Relaxed crystal structures

Cu2TiCl6 (P-1), relaxed in r2SCAN+rVV10:
{"group": "P-1", "cell": {"a": 6.186, "b": 6.18, "c": 6.1, "alpha": 98.27, "beta": 69.18, "gamma": 120.12}, "sites": [["Ti", "1a", 0, 0, 0], ["Cu", "2i", 0.5441, 0.301, 0.333], ["Cl", "2i", 0.2198, 0.9741, 0.2295], ["Cl", "2i", 0.9325, 0.3087, 0.2393], ["Cl", "2i", 0.5873, 0.6782, 0.2493]]}

LiAg3Ti2O6 (C2/m), relaxed in vdW-DF-cx:
{"group": "C2/m", "cell": {"a": 5.199, "b": 8.976, "c": 6.436, "beta": 105.63}, "sites": [["Li", "2a", 0, 0, 0], ["Ti", "4g", 0, 0.3331, 0], ["Ag", "2d", 0, 0.5, 0.5], ["Ag", "4h", 0, 0.1668, 0.5], ["O", "4i", 0.4163, 0, 0.1673], ["O", "8j", 0.376, 0.3213, 0.1662]]}

LiCu3Ti2O6 (C2/m), relaxed in vdW-DF-cx:
{"group": "C2/m", "cell": {"a": 5.168, "b": 8.928, "c": 5.979, "beta": 106.77}, "sites": [["Li", "2a", 0, 0, 0], ["Ti", "4g", 0, 0.3332, 0], ["Cu", "2d", 0, 0.5, 0.5], ["Cu", "4h", 0, 0.1691, 0.5], ["O", "4i", 0.418, 0, 0.1817], ["O", "8j", 0.3823, 0.3227, 0.1808]]}

Mg2HfTiN4 (P2/m), relaxed in r2SCAN+rVV10:
{"group": "P2/m", "cell": {"a": 5.353, "b": 3.097, "c": 5.348, "beta": 109.46}, "sites": [["Ti", "1a", 0, 0, 0], ["Hf", "1e", 0.5, 0.5, 0], ["Mg", "1f", 0, 0.5, 0.5], ["Mg", "1g", 0.5, 0, 0.5], ["N", "2m", 0.7534, 0, 0.2361], ["N", "2n", 0.2362, 0.5, 0.2319]]}

Mg2ZrTiN4 (P2/m), relaxed in r2SCAN+rVV10:
{"group": "P2/m", "cell": {"a": 5.383, "b": 3.115, "c": 5.358, "beta": 109.54}, "sites": [["Ti", "1a", 0, 0, 0], ["Zr", "1e", 0.5, 0.5, 0], ["Mg", "1f", 0, 0.5, 0.5], ["Mg", "1g", 0.5, 0, 0.5], ["N", "2m", 0.7559, 0, 0.2368], ["N", "2n", 0.2348, 0.5, 0.2326]]}

Mg3HfTi2N6 (C2/m), relaxed in vdW-DF-cx:
{"group": "C2/m", "cell": {"a": 5.313, "b": 9.207, "c": 5.331, "beta": 109.35}, "sites": [["Hf", "2a", 0, 0, 0], ["Ti", "4g", 0, 0.3333, 0], ["Mg", "2d", 0, 0.5, 0.5], ["Mg", "4h", 0, 0.1688, 0.5], ["N", "4i", 0.7348, 0, 0.2333], ["N", "8j", 0.2485, 0.1714, 0.2313]]}

MgTiN2 (I41/amd), relaxed in vdW-DF-cx:
{"group": "I4_1/amd", "origin": 1, "cell": {"a": 4.236, "c": 8.61}, "sites": [["Ti", "4a", 0, 0, 0], ["Mg", "4b", 0, 0, 0.5], ["N", "8e", 0, 0, 0.2381]]}

Mg4HfTi3N8 (R-3m), relaxed in r2SCAN+rVV10:
{"group": "R-3m", "cell": {"a": 6.101, "c": 15.022}, "sites": [["Hf", "3a", 0, 0, 0], ["Ti", "9e", 0.5, 0, 0], ["Mg", "3b", 0, 0, 0.5], ["Mg", "9d", 0.5, 0, 0.5], ["N", "6c", 0, 0, 0.2571], ["N", "18h", 0.4959, 0.5041, 0.2557]]}

Mg4HfTi3N8 (C2/m), relaxed in r2SCAN+rVV10:
{"group": "C2/m", "cell": {"a": 10.566, "b": 6.103, "c": 5.306, "beta": 109.36}, "sites": [["Hf", "2a", 0, 0, 0], ["Ti", "2b", 0, 0.5, 0], ["Ti", "4e", 0.25, 0.25, 0], ["Mg", "4h", 0, 0.254, 0.5], ["Mg", "4i", 0.7483, 0, 0.4968], ["N", "4i", 0.8681, 0, 0.234], ["N", "4i", 0.3714, 0, 0.2277], ["N", "8j", 0.1241, 0.2565, 0.2329]]}

Mg4HfTi3N8 (P2/m), relaxed in r2SCAN+rVV10:
{"group": "P2/m", "cell": {"a": 10.556, "b": 3.053, "c": 5.309, "beta": 109.36}, "sites": [["Hf", "1a", 0, 0, 0], ["Ti", "1d", 0.5, 0, 0], ["Ti", "2n", 0.2552, 0.5, -0.0026], ["Mg", "1f", 0, 0.5, 0.5], ["Mg", "1h", 0.5, 0.5, 0.5], ["Mg", "2m", 0.2526, 0, 0.5002], ["N", "2m", 0.8661, 0, 0.2336], ["N", "2m", 0.3737, 0, 0.2274], ["N", "2n", 0.129, 0.5, 0.2392], ["N", "2n", 0.6196, 0.5, 0.2275]]}

Mg2HfTiN4 (C2), relaxed in r2SCAN+rVV10:
{"group": "C2", "cell": {"a": 10.252, "b": 3.103, "c": 5.364, "beta": 100.1}, "sites": [["Mg", "4c", 0.2475, 0, 0.7446], ["Hf", "2a", 0, 0.0084, 0], ["Ti", "2b", 0, 0.5439, 0.5], ["N", "4c", 0.1162, 0.9832, 0.3789], ["N", "4c", 0.1182, 0.5046, 0.8637]]}

Mg2HfTiN4 (C2/c), relaxed in r2SCAN+rVV10:
{"group": "C2/c", "cell": {"a": 10.706, "b": 6.191, "c": 5.356, "beta": 109.52}, "sites": [["Ti", "4e", 0, 0.1199, 0.25], ["Hf", "4e", 0, 0.627, 0.25], ["Mg", "8f", 0.2513, 0.3744, 0.2553], ["N", "8f", 0.1151, 0.1172, 0.998], ["N", "8f", 0.1185, 0.6305, 0.9911]]}
